Relaxed structures: amorphous SiO2/HfO2 with an oxide layer of 50% Li and 50% Pr

Each slab has the added oxide between SiO2 below and HfO2 above. Learned potentials melted, quenched and relaxed it. DFT then relaxed only its middle, for up to 12 steps.

A slab (Hf24Li4O104Pr4Si24), relaxed in r2SCAN:
160
Lattice="10.5 0 0 0 10.5 0 0 0 28" pbc="T T F"
O 0.985 2.749 5.067
O 1.237 5.369 5.194
O 4.037 5.784 5.265
O 2.121 0.061 5.441
O 10.129 0.573 5.442
O 2.299 7.861 5.419
O 9.185 4.072 5.65
Si 2.515 6.272 5.742
O 8.583 8.67 5.746
Si 1.067 1.28 5.776
O 7.373 2.01 5.829
Si 0.334 4.105 5.764
O 6.572 4.59 5.753
O 6.233 7.219 5.813
Si 5.492 5.781 6.079
Si 7.741 3.559 6.281
Si 1.964 9.177 6.316
O 6.373 9.893 6.286
Si 7.108 8.425 6.445
Si 9.562 9.841 6.354
Si 7.122 0.737 6.844
O 0.416 9.106 6.866
O 1.441 1.63 7.345
O 8.574 0.166 7.371
O 0.587 4.054 7.365
O 2.531 6.176 7.359
O 5.068 5.57 7.639
O 2.905 9.26 7.642
O 7.752 3.458 7.936
O 3.155 3.699 7.91
O 7.347 8.009 8.005
O 6.284 1.317 8.101
Si 1.657 3.068 8.081
Si 3.575 5.255 8.194
Si 7.1 2.414 9.017
Li 1.274 6.681 9.043
Si 2.739 9.312 9.261
O 1.422 2.696 9.638
O 3.392 5.882 9.645
Si 7.765 8.197 9.556
O 2.498 0.357 9.672
O 1.621 8.331 9.795
O 4.235 9.067 9.836
O 8.697 9.507 9.797
O 8.241 1.664 9.882
O 0.713 5.23 9.934
O 6.129 3.111 10.083
O 8.668 6.967 10.101
Si 1.507 1.307 10.457
Si 8.94 0.409 10.592
O 0.044 0.604 10.56
O 6.512 8.281 10.563
Li 0.25 8.775 10.87
Si 3.655 5.905 11.237
Si 5.017 8.621 11.152
O 7.464 4.989 11.321
Si 6.16 4.039 11.412
O 4.724 4.743 11.426
Si 0.769 5.041 11.468
Si 8.456 6.263 11.571
O 4.291 7.289 11.735
O 2.077 1.508 11.967
O 8.488 0.162 12.126
O 2.274 5.606 12.069
O 9.934 5.782 12.149
O 0.652 3.64 12.293
O 5.31 9.633 12.37
Li 7.247 8.969 12.479
O 0.144 9.037 12.745
O 6.163 3.243 12.825
O 7.962 7.197 12.755
Si 1.414 2.477 13.129
Hf 9.637 0.023 13.805
O 2.631 9.147 13.781
O 0.239 1.611 13.867
Si 1.169 8.533 13.917
O 2.572 2.978 14.101
Pr 4.278 0.033 14.214
O 4.971 5.339 14.21
Si 5.925 4.049 14.254
O 1.076 6.963 14.263
Pr 9.311 5.966 14.675
O 7.429 4.349 14.835
Pr 2.63 5.266 14.775
O 8.015 0.11 14.928
Li 6.033 6.776 14.994
O 0.333 9.288 15.184
O 5.266 2.943 15.275
O 7.788 7.504 15.393
O 0.497 4.296 15.607
O 5.294 9.017 15.581
Hf 7.441 9.148 16.2
Pr 7.597 2.757 16.612
O 5.544 6.593 16.825
O 10.066 6.843 16.802
O 5.763 1.138 16.892
O 2.546 1.699 16.896
O 2.529 6.99 16.895
O 2.647 9.477 16.861
O 9.782 1.935 16.983
Hf 4.354 2.736 17.116
Hf 0.97 3.095 17.077
Hf 0.786 8.45 17.082
O 2.955 4.276 17.179
Hf 4.355 8.247 17.277
O 9.155 9.525 17.341
O 8.148 4.744 17.716
O 6.389 9.011 17.935
O 5.72 3.871 17.985
Hf 6.279 5.746 18.403
Hf 2.534 0.335 18.474
Hf 9.679 0.573 18.5
O 0.678 4.544 18.467
Hf 2.419 5.787 18.507
Hf 9.562 5.904 18.477
O 0.809 9.757 18.619
Hf 5.89 0.262 18.666
O 4.167 9.624 18.831
O 7.771 1.336 18.889
O 4.249 1.708 18.975
O 0.901 1.76 18.998
O 4.276 6.745 18.986
O 0.879 7.09 18.998
O 7.864 6.911 19.061
O 2.562 0.512 20.664
O 6.071 0.515 20.661
O 9.572 0.515 20.657
O 2.56 5.764 20.666
O 6.069 5.769 20.661
O 9.567 5.768 20.668
O 2.565 3.036 20.864
O 6.067 3.04 20.854
O 9.566 3.042 20.855
O 2.575 8.289 20.86
O 6.074 8.292 20.852
O 9.577 8.29 20.86
Hf 0.814 1.922 21.147
Hf 4.317 1.924 21.149
Hf 7.819 1.924 21.143
Hf 4.324 7.175 21.147
Hf 7.823 7.175 21.148
Hf 0.824 7.172 21.154
Hf 2.565 4.507 22.249
Hf 6.069 4.509 22.243
Hf 9.566 4.508 22.249
Hf 2.575 9.757 22.249
Hf 6.076 9.757 22.244
Hf 9.577 9.76 22.245
O 0.818 0.546 22.618
O 4.32 0.548 22.617
O 7.828 0.548 22.612
O 0.818 5.797 22.626
O 4.316 5.799 22.615
O 7.815 5.8 22.621
O 0.812 3.355 22.676
O 4.32 3.359 22.674
O 7.815 3.358 22.671
O 0.828 8.605 22.681
O 4.33 8.607 22.675
O 7.823 8.608 22.673

A slab (Hf24Li4O104Pr4Si24), relaxed in r2SCAN:
160
Lattice="10.5 0 0 0 10.5 0 0 0 28" pbc="T T F"
O 3.092 10.142 5.045
O 5.09 1.649 5.063
O 2.459 2.173 5.078
O 7.808 2.2 5.328
O 2.63 7.328 5.352
Si 3.602 1.123 5.548
O 10.441 2.784 5.643
O 6.095 4.151 5.589
O 2.141 4.635 5.736
O 9.418 0.23 5.806
Si 6.279 2.517 5.779
O 0.182 6.115 5.798
Si 3.26 8.761 5.895
Si 1.507 3.139 5.975
Si 9.194 1.832 6.104
Si 1.749 6.162 6.128
O 4.846 8.746 6.119
O 8.343 5.433 6.235
O 9.32 8.074 6.362
O 6.265 6.781 6.535
Si 6.777 5.261 6.58
Si 9.443 6.507 6.734
O 7.219 9.412 6.658
Si 8.832 9.543 6.759
Si 6.088 8.315 7.025
O 3.617 1.126 7.179
O 6.202 2.205 7.378
O 2.619 8.9 7.373
O 1.699 2.822 7.57
O 8.988 1.961 7.729
O 1.749 6.509 7.736
O 6.53 4.688 8.079
Si 3.077 2.262 8.206
O 4.138 3.494 8.306
O 9.324 9.931 8.257
O 9.465 6.393 8.366
Si 2.61 7.685 8.448
Si 5.746 3.326 8.456
O 5.972 8.357 8.658
O 3.969 6.852 8.761
Si 9.18 0.916 8.921
Li 0.302 8.751 9.126
O 0.102 1.105 9.647
O 3.059 1.598 9.687
Si 4.746 8.075 9.675
O 1.931 8.194 9.765
O 4.163 9.677 9.766
O 7.952 0.983 9.955
O 6.164 2.913 9.965
Si 9.502 6.245 9.997
O 9.841 7.813 10.362
Si 3.351 0.279 10.59
O 0.023 5.272 10.729
O 7.989 6.126 10.709
Si 7.144 2.04 10.89
Si 0.46 0.603 11.139
O 4.96 7.724 11.194
O 1.888 10.418 11.204
O 9.953 9.968 11.617
O 8.263 2.949 11.68
Si 9.971 8.379 11.884
O 6.318 1.29 12.019
Li 6.422 8.613 11.952
O 3.968 0.547 12.084
O 0.257 1.901 12.086
Si 7.902 6.514 12.3
O 8.448 8.084 12.471
Si 9.308 2.285 12.739
O 0.65 7.665 12.695
Pr 0.61 5.249 13.003
Pr 3.284 7.979 12.988
Si 5.291 0.606 13.081
O 6.495 6.622 13.082
O 8.835 5.543 13.156
O 8.541 0.973 13.285
O 5.702 9.576 13.417
Li 2.636 0.876 13.668
O 9.744 3.26 13.939
O 2.527 6.048 14.036
O 4.874 1.579 14.303
O 2.603 9.632 14.428
O 10.428 10.035 14.447
Si 8.976 0.177 14.627
O 2.153 2.497 14.647
Pr 7.152 4.568 14.613
Hf 6.491 7.97 14.879
O 4.58 7.437 14.97
O 7.953 9.562 15.152
O 4.853 4.462 15.336
Hf 0.39 2.611 15.603
O 7.535 6.465 15.583
O 9.087 1.399 15.716
Hf 3.861 2.813 15.703
Hf 1.271 9.447 15.812
Hf 3.302 6.147 15.943
O 0.584 4.478 16.022
O 1.281 0.809 16.586
O 1.903 7.598 16.602
O 7.427 3.911 16.796
O 6.519 8.398 16.857
O 6.908 0.718 17.037
O 2.906 4.308 16.981
O 10.009 8.735 17.085
Hf 8.155 9.574 17.333
O 4.548 2.104 17.442
Li 8.265 5.88 17.448
Hf 8.192 2.231 17.537
O 10.172 2.8 17.648
O 4.477 6.49 17.6
Hf 1.015 4.456 18.116
O 10.079 5.978 18.129
O 9.22 0.528 18.333
Pr 5.446 4.415 18.255
Hf 0.713 7.597 18.411
Hf 5.506 0.682 18.526
Hf 5.543 7.869 18.534
O 4.44 9.577 18.45
Hf 0.669 0.934 18.556
O 6.843 6.216 18.94
O 1.452 9.585 18.907
O 6.893 2.462 19.032
O 1.752 2.613 19.001
O 1.961 6.082 18.98
O 7.028 9.511 19.034
O 0.496 0.838 20.625
O 5.745 0.832 20.637
O 0.491 4.333 20.626
O 5.741 4.327 20.639
O 0.493 7.835 20.627
O 5.742 7.823 20.639
O 3.025 0.832 20.821
O 8.274 0.83 20.831
O 3.021 4.336 20.823
O 8.268 4.327 20.839
O 3.023 7.835 20.823
O 8.271 7.83 20.834
Hf 1.907 2.583 21.104
Hf 7.157 2.578 21.126
Hf 1.906 6.085 21.107
Hf 7.157 6.079 21.125
Hf 1.908 9.584 21.107
Hf 7.16 9.58 21.121
Hf 4.491 0.831 22.218
Hf 9.749 0.831 22.216
Hf 4.49 4.332 22.219
Hf 9.748 4.329 22.218
Hf 4.49 7.831 22.219
Hf 9.747 7.831 22.217
O 0.544 2.584 22.583
O 3.344 2.583 22.634
O 5.787 2.578 22.598
O 0.543 6.082 22.584
O 3.344 6.085 22.639
O 5.787 6.076 22.598
O 8.602 6.082 22.647
O 0.542 9.586 22.582
O 3.343 9.582 22.641
O 5.786 9.58 22.588
O 8.6 9.582 22.647
O 8.601 2.578 22.651

A slab (Hf24Li4O104Pr4Si24), relaxed in r2SCAN:
160
Lattice="10.5 0 0 0 10.5 0 0 0 29" pbc="T T F"
O 4.387 8.602 5.466
O 2.157 7.042 5.606
O 7.006 9.18 5.631
O 1.742 9.541 5.684
O 4.971 0.527 5.876
O 9.665 8.575 5.894
Si 2.89 8.423 6.042
Si 5.517 9.542 6.183
O 5.868 2.868 6.321
O 2.182 4.626 6.346
O 10.315 5.756 6.286
O 10.125 0.453 6.414
O 7.888 6.806 6.39
O 8.047 4.34 6.49
Si 8.16 8.385 6.465
Si 0.329 9.527 6.504
O 3.144 2.26 6.629
Si 1.388 6 6.583
Si 4.702 1.822 6.787
O 0.4 2.81 6.804
Si 8.85 5.644 6.955
Si 1.938 3.24 7.109
Si 7.188 3.207 7.212
Si 9.874 1.693 7.386
O 8.286 2.009 7.368
O 3.113 8.473 7.659
O 5.635 9.435 7.796
O 0.643 9.047 8.042
O 1.496 6.551 8.115
O 8.072 8.752 8.059
O 4.987 1.571 8.38
O 8.966 5.626 8.578
Si 1.843 8.073 8.583
O 1.97 3.516 8.694
O 6.578 3.609 8.682
O 10.328 1.296 8.87
Si 6.776 9.222 8.923
Si 5.475 2.706 9.435
O 7.238 0.098 9.623
O 4.206 3.566 9.863
Si 2.685 3.086 10.047
O 2.169 8.291 10.123
O 6.129 8.271 10.052
O 2.167 1.547 10.235
Si 9.191 5.406 10.19
Si 0.544 1.255 10.338
O 0.309 5.458 10.413
O 5.934 2.052 10.814
O 8.597 4.014 10.843
Si 6.889 0.781 11.042
O 8.535 6.617 11.035
O 0.316 10.385 11.171
O 0.011 2.429 11.357
O 2.268 3.913 11.356
O 8.227 1.386 11.649
Si 2.623 7.998 11.634
Si 5.755 8.62 11.594
Si 1.293 5.168 11.655
Si 8.991 2.818 11.906
O 4.188 8.301 11.87
O 6.073 10.188 11.911
O 2.295 6.449 11.974
O 6.703 7.751 12.529
Si 8.158 6.936 12.602
O 1.673 8.787 12.7
Si 0.798 10.214 12.736
Li 1.247 2.781 12.986
O 0.577 4.819 13.007
O 1.782 0.883 13.242
O 9.313 7.753 13.36
O 8.916 2.987 13.488
O 7.677 5.689 13.465
O 10.168 10.155 13.912
Li 6.257 6.854 14.238
Pr 0.905 6.731 14.387
Li 9.666 1.5 14.53
O 7.107 8.361 15.239
Pr 7.98 4.382 15.266
Hf 8.868 9.138 15.325
O 0.623 2.415 15.444
O 2.444 4.663 15.429
Pr 2.1 0.451 15.563
O 3.446 2.122 15.647
O 10.322 4.939 15.599
O 5.735 5.526 15.562
O 2.555 7.972 15.587
Hf 4.447 3.908 15.716
O 6.185 2.805 15.919
Si 1.042 3.94 15.892
O 10.046 7.721 15.929
O 9.28 0.603 16.294
Pr 6.278 7.311 17.203
O 8.377 5.921 17.373
O 4.469 9.04 17.433
O 0.991 3.639 17.528
Hf 2.757 7.838 17.49
Hf 10.01 1.96 17.593
O 8.359 8.687 17.586
O 1.009 8.954 17.64
O 8.238 3.131 17.665
O 4.576 3.756 17.657
O 1.429 1.099 17.947
Hf 6.166 2.303 17.861
Hf 9.913 7.312 17.937
O 1.322 6.385 18.037
Li 2.95 2.449 18.109
O 4.052 6.438 18.204
O 6.763 0.482 18.377
O 4.417 1.341 18.546
O 9.664 0.69 19.111
Hf 8.179 4.744 19.077
Hf 4.778 10.022 19.11
Hf 0.997 4.759 19.235
O 6.489 5.878 19.171
Hf 8.134 9.832 19.197
Hf 0.993 10.109 19.21
Hf 4.715 4.94 19.265
O 9.784 5.952 19.486
O 6.373 3.397 19.631
O 9.955 3.425 19.628
O 2.871 9.121 19.573
O 2.84 3.897 19.693
O 9.925 8.68 19.679
O 6.382 8.795 19.691
O 1.129 4.73 21.331
O 4.63 4.731 21.332
O 8.132 4.727 21.332
O 1.138 9.981 21.327
O 4.637 9.976 21.328
O 8.131 9.979 21.33
O 1.13 2.205 21.525
O 4.633 2.203 21.518
O 8.128 2.202 21.523
O 8.135 7.449 21.52
O 1.127 7.454 21.526
O 4.631 7.451 21.528
Hf 2.881 3.32 21.811
Hf 6.38 3.322 21.813
Hf 9.879 3.32 21.813
Hf 2.88 8.567 21.81
Hf 6.384 8.568 21.812
Hf 9.88 8.57 21.811
Hf 1.132 0.732 22.911
Hf 4.633 0.732 22.909
Hf 8.13 0.734 22.914
Hf 1.126 5.982 22.916
Hf 4.628 5.981 22.918
Hf 8.131 5.983 22.915
O 2.885 1.878 23.334
O 6.378 1.883 23.341
O 9.879 1.882 23.34
O 2.878 4.686 23.287
O 6.378 4.69 23.288
O 9.879 4.69 23.287
O 2.874 7.128 23.34
O 6.383 7.131 23.339
O 9.877 7.134 23.346
O 2.885 9.936 23.282
O 6.384 9.939 23.284
O 9.885 9.943 23.279

A slab (Hf24Li4O104Pr4Si24), relaxed in r2SCAN:
160
Lattice="10.5 0 0 0 10.5 0 0 0 28" pbc="T T F"
O 2.104 0.169 5.126
O 1.002 2.716 5.063
O 2.278 7.878 5.085
O 9.487 4.816 5.18
O 1.642 5.239 5.192
O 3.65 2.209 5.328
O 10.461 9.365 5.387
Si 0.465 4.179 5.605
Si 2.14 1.703 5.678
Si 1.547 9.244 5.667
O 7.857 9.764 5.734
O 6.905 5.936 5.828
O 4.192 6.049 5.77
Si 2.596 6.413 5.79
O 9.032 7.354 5.771
O 5.622 3.816 5.927
Si 8.516 5.862 6.041
O 6.033 1.217 6.1
Si 9.152 8.893 6.199
Si 4.952 2.414 6.276
Si 5.515 5.344 6.443
Si 6.982 0.121 6.802
O 0.287 3.91 7.195
O 2.01 1.713 7.314
O 2.138 6.531 7.345
O 1.738 9.137 7.27
O 8.753 5.523 7.605
O 6.092 9.52 7.632
O 8.085 0.843 7.785
O 4.447 2.524 7.826
O 9.304 9.105 7.835
O 5.449 5.414 8.079
O 3.814 0.083 8.194
Si 2.284 7.912 8.167
Si 9.769 4.477 8.296
Si 3.244 1.565 8.356
O 3.886 8.082 8.416
Si 4.805 9.402 8.603
O 9.121 3.087 8.807
Si 8.746 10.254 8.833
O 9.851 0.628 9.624
O 10.262 5.218 9.623
Si 5.541 5.936 9.606
O 1.8 7.666 9.729
O 6.353 7.348 9.76
O 2.937 1.823 9.897
Si 9.68 2.203 10.02
O 7.884 9.509 9.98
O 3.989 6.038 10.085
O 5.26 9.615 10.134
O 0.644 2.687 10.555
O 6.321 4.917 10.58
Si 6.56 8.749 10.584
Si 2.669 6.631 10.756
Si 1.981 1.981 11.18
O 8.59 2.44 11.199
O 1.709 5.419 11.206
Si 0.076 5.482 11.196
Li 0.468 8.554 11.175
O 10.065 6.941 11.592
O 1.436 0.579 11.8
O 3.037 7.459 12.102
O 6.668 8.637 12.17
O 10.001 4.38 12.283
O 2.767 2.685 12.4
Hf 6.206 4.549 12.494
Si 9.148 3.011 12.623
O 5.414 2.784 12.663
O 10.448 9.396 12.856
O 4.497 5.368 12.996
Si 0.428 0.427 13.091
O 9.944 1.724 13.195
O 4.204 0.563 13.322
Si 4.077 2.156 13.294
Pr 8.652 7.866 13.252
O 7.871 3.49 13.495
Si 3.572 6.569 13.466
O 7.217 5.929 13.663
O 2.217 6.316 14.292
O 4.343 7.753 14.268
Pr 5.711 9.61 14.299
O 1.1 0.379 14.55
Pr 2.141 8.775 14.554
O 8.039 9.553 14.748
O 3.89 2.754 14.84
Li 0.886 5.066 14.794
O 9.534 6.522 15.008
Hf 8.175 4.896 15.116
O 9.842 3.841 15.253
Li 2.382 1.405 15.515
O 3.585 10.048 15.755
Pr 9.524 10.38 16.326
O 6.48 4.45 16.364
Hf 4.774 3.231 16.597
O 0.878 8.478 16.59
O 8.571 1.962 16.742
O 5.928 1.481 16.773
O 0.731 1.73 16.862
O 0.89 5.167 16.897
Hf 10.089 6.834 16.916
O 5.75 8.867 16.902
Hf 9.995 3.341 17.207
O 8.724 5.309 17.214
Hf 4.572 0.044 17.368
Li 4.785 7.095 17.395
O 8.659 8.08 17.388
O 3.467 1.886 17.468
O 3.707 4.621 17.488
O 3.084 7.128 18.217
Hf 7.336 1.66 18.344
O 8.267 10.405 18.331
Hf 7.115 4.887 18.41
Hf 2.151 5.315 18.413
Hf 7.085 8.728 18.393
Hf 1.809 1.44 18.49
Hf 1.789 8.619 18.474
O 3.063 10.158 18.618
O 5.862 3.327 18.791
O 8.501 3.37 18.779
O 6.237 6.763 18.771
O 0.952 3.375 18.881
O 0.551 6.903 18.887
O 0.571 10.327 18.9
O 5.861 10.423 18.99
O 7.08 1.602 20.549
O 1.833 1.606 20.561
O 1.837 5.104 20.568
O 7.083 5.109 20.552
O 1.834 8.599 20.561
O 7.082 8.601 20.556
O 4.554 1.595 20.75
O 9.808 8.603 20.75
O 9.809 1.605 20.751
O 4.559 5.098 20.759
O 9.81 5.101 20.756
O 4.557 8.595 20.756
Hf 5.67 3.347 21.033
Hf 0.427 3.353 21.05
Hf 5.676 6.848 21.044
Hf 0.428 6.852 21.047
Hf 5.671 10.347 21.039
Hf 0.425 10.352 21.041
Hf 3.089 1.594 22.146
Hf 8.336 1.602 22.135
Hf 8.337 5.101 22.138
Hf 3.089 8.593 22.147
Hf 8.34 8.602 22.138
Hf 3.092 5.095 22.151
O 1.798 3.346 22.525
O 7.045 3.354 22.501
O 1.797 6.854 22.523
O 7.047 6.853 22.517
O 1.798 10.351 22.513
O 7.045 10.358 22.507
O 4.241 3.341 22.569
O 9.485 3.35 22.571
O 4.241 6.843 22.574
O 9.487 6.854 22.565
O 4.24 10.344 22.572
O 9.486 10.352 22.564

A slab (Hf24Li4O104Pr4Si24), relaxed in r2SCAN:
160
Lattice="10.5 0 0 0 10.5 0 0 0 29" pbc="T T F"
O 3.56 4.599 5.468
O 1.228 3.155 5.67
O 6.222 5.467 5.722
O 5.62 2.829 5.794
O 1.014 5.761 5.82
O 0.452 0.403 6.065
Si 5.069 4.354 6.114
Si 2.032 4.522 6.119
O 8.871 6.285 6.135
O 6.392 0.08 6.178
O 6.923 8.059 6.243
O 0.21 8.219 6.325
Si 7.275 6.494 6.477
Si 0.953 1.858 6.631
Si 10.4 6.647 6.622
Si 6.131 1.59 6.746
Si 10.399 9.663 6.998
Si 7.186 9.444 7.058
O 2.431 1.623 7.241
O 8.786 9.761 7.168
O 7.603 1.926 7.305
O 10.278 2.245 7.686
O 4.848 4.446 7.721
O 2.263 4.556 7.731
O 5.017 1.381 7.899
O 8.531 4.134 8.061
O 7.056 6.276 8.068
Si 8.781 2.547 8.193
O 0.083 6.417 8.232
Si 3.51 1.493 8.433
O 0.661 9.747 8.443
O 6.623 9.384 8.593
Si 3.548 4.322 8.69
Si 7.683 5.137 8.999
O 3.064 0.186 9.242
O 3.448 2.837 9.338
O 8.655 2.121 9.74
Si 1.635 10.049 9.704
Si 10.357 5.942 9.77
O 3.59 5.384 9.898
O 6.624 4.484 10.03
O 8.762 5.835 9.999
Si 6.974 9.52 10.165
O 8.659 9.537 10.182
O 0.512 4.519 10.265
O 0.562 0.41 10.635
O 6.63 0.625 10.571
O 0.509 7.025 10.732
O 2.109 8.906 10.748
Si 7.811 1.595 11.004
O 6.253 8.529 11.102
Si 9.71 10.142 11.225
Si 3.771 5.045 11.467
Si 6.42 4.172 11.609
O 4.843 3.828 11.716
Si 0.826 4.171 11.842
Si 1.112 8.079 11.778
O 7.357 2.869 11.922
O 8.871 0.821 12.02
O 2.429 4.454 12.117
Li 4.768 8.748 12.052
O 10.317 9.023 12.203
O 4.39 6.324 12.251
O 0.399 2.736 12.359
Li 1.168 1.06 12.564
O 0.081 5.291 12.774
O 6.725 5.265 12.774
O 1.859 7.57 13.081
Si 5.461 6.095 13.515
O 4.67 9.923 13.723
O 1.857 10.149 13.766
Pr 8.974 2.66 13.99
O 6.001 7.572 13.964
Li 3.228 4.212 14.095
Si 0.367 5.574 14.36
Hf 3.292 0.692 14.705
O 2.588 2.534 14.71
O 4.745 5.271 14.667
O 7.239 1.654 14.821
O 10.435 7.041 14.824
Si 5.206 8.807 14.785
Hf 1.655 8.483 14.94
O 1.828 5.166 14.982
O 9.996 4.41 15.099
O 3.819 8.15 15.41
O 10.46 1.77 15.554
O 10.464 9.307 15.664
O 6.371 9.439 15.732
Pr 8.365 8.076 15.843
Hf 1.17 3.372 16.049
O 4.678 1.045 16.112
O 2.319 10.276 16.294
Hf 6.832 0.978 16.559
O 6.343 6.926 16.8
Hf 0.325 0.273 16.894
Pr 3.992 6.089 16.869
O 8.552 10.345 17.161
O 1.771 7.313 17.32
O 1.849 1.914 17.526
O 7.503 2.706 17.541
O 9.016 6.446 17.515
O 10.27 3.704 17.558
O 2.141 4.575 17.654
Hf 3.689 0.866 17.905
Hf 0.379 5.862 18.136
O 5.412 4.705 18.188
O 5.651 1.097 18.338
Hf 7.152 6.056 18.348
O 0.449 9.763 18.647
O 3.557 9.725 18.88
Hf 5.998 3.004 19.068
Hf 9.073 3.145 19.13
Hf 2.113 8.328 19.129
Hf 1.734 3.211 19.205
O 3.717 2.35 19.422
O 7.591 4.427 19.53
O 3.688 7.131 19.517
Li 5.088 8.497 19.514
Pr 8.735 9.744 19.451
O 0.464 7.17 19.648
O 7.282 7.569 19.565
O 0.213 1.904 19.66
O 0.309 4.594 19.717
O 7.68 1.669 19.775
O 2.105 3.145 21.317
O 5.608 3.148 21.314
O 9.099 3.151 21.319
O 2.121 8.394 21.31
O 5.615 8.397 21.31
O 9.107 8.399 21.317
O 2.11 0.619 21.506
O 5.614 0.622 21.505
O 9.112 0.621 21.509
O 2.114 5.867 21.51
O 5.614 5.869 21.513
O 9.113 5.872 21.52
Hf 0.361 1.735 21.8
Hf 3.862 1.736 21.795
Hf 7.362 1.74 21.797
Hf 0.366 6.982 21.8
Hf 3.865 6.985 21.797
Hf 7.362 6.988 21.802
Hf 2.111 4.398 22.903
Hf 5.61 4.399 22.902
Hf 9.109 4.399 22.907
Hf 2.116 9.647 22.895
Hf 5.615 9.65 22.895
Hf 9.113 9.651 22.9
O 0.363 0.294 23.326
O 3.863 0.298 23.32
O 7.365 0.3 23.323
O 0.355 3.103 23.273
O 3.86 3.105 23.27
O 7.355 3.106 23.275
O 0.365 5.545 23.332
O 3.859 5.548 23.328
O 7.36 5.55 23.332
O 0.37 8.353 23.267
O 3.869 8.355 23.268
O 7.359 8.358 23.274

A slab (Hf24Li4O104Pr4Si24), relaxed in r2SCAN:
160
Lattice="10.5 0 0 0 10.5 0 0 0 28" pbc="T T F"
O 8.038 7.598 5.119
O 9.515 9.741 5.142
O 1.297 8.131 5.205
O 1.614 5.299 5.322
O 1.598 0.231 5.369
O 8.597 4.931 5.505
O 2.584 2.646 5.619
O 6.602 9.758 5.598
Si 8.099 9.102 5.749
Si 0.568 9.525 5.702
Si 1.216 6.733 6.046
O 4.185 0.449 6.08
O 0.085 3.268 6.117
Si 1.607 3.85 6.127
Si 8.619 6.443 6.083
Si 2.69 1.112 6.202
O 10.165 6.702 6.485
Si 9.147 3.828 6.58
O 7.977 2.748 6.746
Si 5.559 10.349 6.738
O 0.426 9.484 7.329
O 2.138 6.81 7.381
O 8.351 9.051 7.361
O 6.371 1.012 7.485
O 7.773 6.522 7.456
O 2.039 4.202 7.645
O 2.243 1.185 7.771
O 9.152 0.88 7.946
Si 7.746 1.691 7.942
O 5.19 9.317 7.97
O 9.245 4.48 8.089
Si 9.56 9.828 8.116
Si 2.451 5.575 8.393
Si 8.066 5.465 8.636
O 4.051 5.562 8.639
O 6.657 4.666 8.716
Si 2.333 1.156 9.378
O 7.483 2.224 9.43
Si 4.937 9.797 9.53
Si 5.287 4.989 9.554
O 3.705 0.342 9.693
O 1.605 5.674 9.731
O 9.629 9.356 9.672
O 0.938 0.554 9.984
O 2.416 2.588 10.134
O 8.601 6.005 10.051
O 6.337 10.415 10.135
O 4.994 3.604 10.336
O 4.471 8.52 10.376
Si 7.242 1.181 10.63
O 5.435 6.146 10.71
Si 10.152 10.47 10.767
O 8.739 0.749 11.119
Si 1.659 5.834 11.324
Si 4.466 7.27 11.372
Si 9.169 5.668 11.569
O 0.2 6.43 11.719
O 2.931 6.795 11.672
Si 2.384 2.814 11.751
O 6.468 1.911 11.853
Si 5.316 3.138 11.88
O 9.327 4.157 11.986
O 1.925 4.384 12.042
Li 9.272 8.192 12.116
O 0.069 9.794 12.175
O 3.876 2.499 12.371
O 8.263 6.607 12.527
O 1.425 1.87 12.589
O 5.791 4.285 12.807
O 5.165 7.641 12.796
Li 6.384 5.978 12.955
O 4.993 10.328 13.2
O 8.79 9.138 13.834
Si 10.075 10.137 13.77
O 9.461 1.126 13.93
Pr 10.414 3.371 13.924
Si 4.884 8.87 13.887
Pr 7.073 0.596 14.12
Pr 2.894 0.705 14.453
O 3.442 8.782 14.547
Li 5.715 4.071 14.599
O 0.781 9.643 14.74
Li 1.892 7.911 14.784
O 0.007 5.72 14.897
Pr 8.427 7.059 14.855
O 5.993 2.273 15.013
O 6.113 8.894 14.993
O 6.461 5.818 15.055
O 1.475 2.314 15.209
O 10.001 3.775 16.637
O 7.355 0.448 16.695
O 4.787 0.495 16.695
O 4.806 3.987 16.748
O 1.89 7.476 16.702
O 9.83 7.7 16.671
O 2.136 0.365 16.803
O 10.081 0.553 16.845
Hf 0.609 5.684 16.799
O 7.344 3.914 16.881
O 2.005 4.179 16.914
Hf 5.956 2.265 17.031
Hf 6.146 5.558 16.992
O 7.124 7.514 16.973
Hf 0.81 2.24 17.104
Hf 0.63 9.322 17.083
Hf 6.078 9.362 17.055
O 4.449 6.039 18.068
O 4.45 9.018 18.194
Hf 3.433 0.473 18.308
Hf 8.699 3.925 18.344
Hf 3.397 4.082 18.287
O 9.735 5.748 18.311
Hf 8.667 0.553 18.356
Hf 3.084 7.47 18.367
Hf 8.608 7.521 18.382
O 4.485 2.248 18.501
O 9.752 9.262 18.613
O 2.041 2.229 18.747
O 9.802 2.249 18.679
O 7.246 2.175 18.762
O 7.256 5.71 18.803
O 1.976 5.786 18.845
O 1.928 9.25 18.775
O 7.214 9.332 18.784
O 3.141 0.501 20.455
O 8.392 0.501 20.459
O 3.139 4.001 20.457
O 8.391 4.001 20.461
O 3.141 7.501 20.454
O 8.393 7.5 20.46
O 0.613 0.501 20.648
O 5.863 0.501 20.652
O 0.611 4.002 20.652
O 5.861 3.999 20.651
O 0.612 7.502 20.651
O 5.865 7.5 20.651
Hf 1.727 2.252 20.939
Hf 6.979 2.251 20.944
Hf 6.978 5.749 20.942
Hf 1.727 5.752 20.938
Hf 1.728 9.251 20.936
Hf 6.979 9.251 20.941
Hf 4.391 0.499 22.041
Hf 9.644 0.499 22.043
Hf 4.39 3.998 22.042
Hf 9.641 4 22.046
Hf 4.392 7.5 22.039
Hf 9.642 7.501 22.044
O 3.096 2.253 22.414
O 8.348 2.253 22.419
O 3.095 5.755 22.413
O 8.346 5.752 22.418
O 3.097 9.254 22.411
O 8.347 9.253 22.417
O 0.289 2.249 22.465
O 5.538 2.25 22.469
O 5.536 5.749 22.464
O 0.289 5.751 22.466
O 5.538 9.249 22.464
O 0.29 9.251 22.464
